Relaxed crystal structures

SmBO3 (P-1), relaxed in r2SCAN:
{"group": "P-1", "cell": {"a": 6.245, "b": 6.49, "c": 6.495, "alpha": 93.11, "beta": 107.79, "gamma": 107.24}, "sites": [["Sm", "2i", 0.0571, 0.3436, 0.2702], ["Sm", "2i", 0.4385, 0.2183, 0.813], ["B", "2i", 0.0219, 0.7854, 0.2406], ["B", "2i", 0.489, 0.2705, 0.2758], ["O", "2i", 0.0326, 0.0276, 0.7715], ["O", "2i", 0.0895, 0.3641, 0.6463], ["O", "2i", 0.1499, 0.7167, 0.1291], ["O", "2i", 0.3747, 0.3847, 0.1279], ["O", "2i", 0.3789, 0.8344, 0.797], ["O", "2i", 0.4501, 0.2638, 0.4689]]}

Sm2(O2)3 (R-3c), relaxed in r2SCAN:
{"group": "R-3c", "cell": {"a": 5.902, "c": 19.789}, "sites": [["Sm", "12c", 0, 0, 0.3701], ["O", "36f", 0.3298, 0.0674, 0.2833]]}

Sm30O44(O2) (C2/m), relaxed in r2SCAN:
{"group": "C2/m", "cell": {"a": 14.153, "b": 18.204, "c": 8.938, "beta": 100.04}, "sites": [["Sm", "4i", 0.1331, 0.5, 0.4913], ["Sm", "8j", 0.1353, 0.2982, 0.4894], ["Sm", "8j", 0.1334, 0.0999, 0.4879], ["Sm", "4i", 0.1888, 0.5, 0.1483], ["Sm", "8j", 0.1866, 0.2993, 0.1378], ["Sm", "8j", 0.1953, 0.0992, 0.1335], ["Sm", "4i", 0.4697, 0.5, 0.1844], ["Sm", "8j", 0.4675, 0.3027, 0.1847], ["Sm", "8j", 0.4588, 0.1034, 0.2082], ["O", "4i", 0.1349, 0, 0.2836], ["O", "8j", 0.1321, 0.1941, 0.2837], ["O", "8j", 0.1262, 0.396, 0.2974], ["O", "4i", 0.3237, 0.5, 0.0337], ["O", "8j", 0.3226, 0.3013, 0.0294], ["O", "8j", 0.3296, 0.0989, 0.0181], ["O", "4i", 0.2906, 0.5, 0.3871], ["O", "8j", 0.2928, 0.3022, 0.3781], ["O", "8j", 0.3166, 0.1018, 0.3527], ["O", "4i", 0.4773, 0, 0.3517], ["O", "8j", 0.4758, 0.2084, 0.3475], ["O", "8j", 0.4719, 0.4024, 0.3444], ["O", "4g", 0, 0.2916, 0], ["O", "4g", 0, 0.0973, 0], ["O", "4i", 0.0144, 0.5, 0.0823]]}

Sm30O44(O2) (C2/m), relaxed in r2SCAN:
{"group": "C2/m", "cell": {"a": 13.569, "b": 19.012, "c": 8.932, "beta": 104.06}, "sites": [["Sm", "4i", 0.1403, 0.5, 0.5261], ["Sm", "8j", 0.141, 0.2976, 0.5274], ["Sm", "8j", 0.1401, 0.1005, 0.5277], ["Sm", "4i", 0.1975, 0.5, 0.141], ["Sm", "8j", 0.1915, 0.3007, 0.1353], ["Sm", "8j", 0.1937, 0.0997, 0.1383], ["Sm", "4i", 0.4747, 0.5, 0.1969], ["Sm", "8j", 0.472, 0.3012, 0.194], ["Sm", "8j", 0.4715, 0.1027, 0.2076], ["O", "4i", 0.1653, 0, 0.3303], ["O", "8j", 0.1657, 0.2002, 0.3344], ["O", "8j", 0.1659, 0.3992, 0.3343], ["O", "4i", 0.328, 0.5, 0.0076], ["O", "8j", 0.3245, 0.3006, 0.0057], ["O", "8j", 0.3285, 0.0989, 0.0096], ["O", "4i", 0.3415, 0.5, 0.3295], ["O", "8j", 0.3383, 0.3011, 0.3242], ["O", "8j", 0.3388, 0.1014, 0.3304], ["O", "4i", 0.4899, 0, 0.3482], ["O", "8j", 0.4919, 0.2035, 0.3439], ["O", "8j", 0.4924, 0.4001, 0.3407], ["O", "4g", 0, 0.2973, 0], ["O", "4g", 0, 0.1007, 0], ["O", "4i", 0.0127, 0.5, 0.0841]]}

Sm30O44(O2) (Cm), relaxed in r2SCAN:
{"group": "Cm", "cell": {"a": 14.359, "b": 18.07, "c": 8.889, "beta": 100.25}, "sites": [["Sm", "2a", 0.127, 0.5, 0.494], ["Sm", "4b", 0.1349, 0.301, 0.4959], ["Sm", "4b", 0.1478, 0.1011, 0.4944], ["Sm", "2a", 0.8669, 0.5, 0.511], ["Sm", "4b", 0.8704, 0.2988, 0.514], ["Sm", "4b", 0.8866, 0.1014, 0.517], ["Sm", "2a", 0.1936, 0.5, 0.136], ["Sm", "4b", 0.2025, 0.3001, 0.1461], ["Sm", "4b", 0.1964, 0.1004, 0.1399], ["Sm", "2a", 0.8201, 0.5, 0.8666], ["Sm", "4b", 0.8171, 0.2996, 0.8658], ["Sm", "4b", 0.8083, 0.0985, 0.8603], ["Sm", "2a", 0.4764, 0.5, 0.1906], ["Sm", "4b", 0.4702, 0.299, 0.1999], ["Sm", "4b", 0.4766, 0.1002, 0.1812], ["Sm", "2a", 0.5422, 0.5, 0.8231], ["Sm", "4b", 0.5363, 0.3015, 0.829], ["Sm", "4b", 0.5432, 0.102, 0.8046], ["O", "2a", 0.1382, 0, 0.2854], ["O", "4b", 0.1357, 0.2055, 0.2884], ["O", "4b", 0.1385, 0.3996, 0.2968], ["O", "2a", 0.8811, 0, 0.7278], ["O", "4b", 0.8753, 0.192, 0.7096], ["O", "4b", 0.879, 0.3975, 0.7206], ["O", "2a", 0.33, 0.5, 0.0255], ["O", "4b", 0.3337, 0.3028, 0.0256], ["O", "4b", 0.3316, 0.1011, 0.0327], ["O", "2a", 0.6859, 0.5, 0.9749], ["O", "4b", 0.6831, 0.2979, 0.9738], ["O", "4b", 0.6781, 0.1008, 0.9824], ["O", "2a", 0.2868, 0.5, 0.4535], ["O", "2a", 0.3325, 0.5, 0.3179], ["O", "4b", 0.3229, 0.303, 0.3621], ["O", "4b", 0.2975, 0.1018, 0.3814], ["O", "2a", 0.7169, 0.5, 0.6273], ["O", "4b", 0.7171, 0.2964, 0.6228], ["O", "4b", 0.6811, 0.0992, 0.6541], ["O", "2a", 0.4744, 0, 0.3387], ["O", "4b", 0.4794, 0.1959, 0.3473], ["O", "4b", 0.4917, 0.3999, 0.354], ["O", "2a", 0.5202, 0, 0.655], ["O", "4b", 0.5284, 0.2068, 0.6583], ["O", "4b", 0.5406, 0.3999, 0.6671], ["O", "2a", 0.0087, 0.5, 0.0026], ["O", "4b", 0.0013, 0.2984, 0.0002], ["O", "4b", 0.015, 0.0991, 0.013]]}
